Relaxed point defects in HfScN2 (P-3m1)

Each is one defect in a periodic cell, named by the atoms that it adds and removes. Nearby atoms may have rearranged, and its site needn't be the most stable one. Unless it was free, the lattice is the bulk crystal's, which may come from another functional.

One N vacancy (Hf18N35Sc18), relaxed in r2SCAN:
71
Lattice="-9.4948 0 0 4.7474 -8.2228 0 14.2422 -8.2228 10.9872" pbc="T T T"
Hf -1.586 -8.221 0.001
Hf 1.586 -8.221 0.001
Hf 0 -5.482 0.004
Hf -4.747 -2.745 0.001
Hf -1.583 -2.741 0.004
Hf 1.583 -2.741 0.004
N 0 -9.136 1.333
N 3.18 -9.126 1.336
N 6.315 -9.126 1.336
N -1.599 -6.388 1.336
N 1.599 -6.388 1.336
N -3.167 -3.673 1.336
N 0 -3.655 1.328
N 3.167 -3.673 1.336
Sc -1.587 -8.22 2.75
Sc 1.587 -8.22 2.75
Sc 0 -5.484 2.744
Sc -4.747 -2.746 2.75
Sc -1.584 -2.74 2.744
Sc 1.584 -2.74 2.744
Sc 4.747 -8.296 2.783
Sc -3.101 -5.445 2.783
Sc 3.101 -5.445 2.783
N 1.58 -10.049 4.161
N 4.747 -10.045 4.156
N 7.915 -10.049 4.161
N 0 -7.312 4.161
N 3.167 -7.308 4.159
N 6.327 -7.308 4.159
N -1.587 -4.571 4.156
N 1.587 -4.571 4.156
N 4.747 -4.571 4.159
Hf 3.165 -10.964 5.493
Hf 6.33 -10.964 5.493
Hf 9.495 -10.964 5.494
Hf 1.583 -8.223 5.494
Hf 4.747 -8.219 5.502
Hf 7.912 -8.223 5.494
Hf 0 -5.482 5.493
Hf 3.168 -5.484 5.502
Hf 6.327 -5.484 5.502
N 4.747 -11.877 6.825
N 7.912 -11.875 6.825
N 11.077 -11.875 6.825
N 3.163 -9.137 6.825
N 6.332 -9.137 6.825
N 9.495 -9.136 6.825
N 1.581 -6.397 6.825
N 4.747 -6.395 6.831
N 7.914 -6.397 6.825
Sc 7.916 -13.707 8.228
Sc 11.073 -13.707 8.228
Sc 14.242 -13.707 8.238
Sc 6.332 -10.962 8.238
Sc 9.495 -10.962 8.243
Sc 12.657 -10.962 8.238
Sc 4.747 -8.218 8.228
Sc 7.914 -8.224 8.243
Sc 11.075 -8.224 8.243
N 6.343 -12.798 9.649
N 12.647 -12.798 9.649
N 4.747 -10.035 9.649
N 9.495 -12.791 9.66
N 7.915 -10.049 9.662
N 11.075 -10.049 9.662
N 3.165 -7.309 9.66
N 6.33 -7.309 9.66
N 9.495 -7.312 9.662
Hf 11.128 -13.675 10.954
Hf 17.356 -13.675 10.954
Hf 14.242 -8.282 10.954
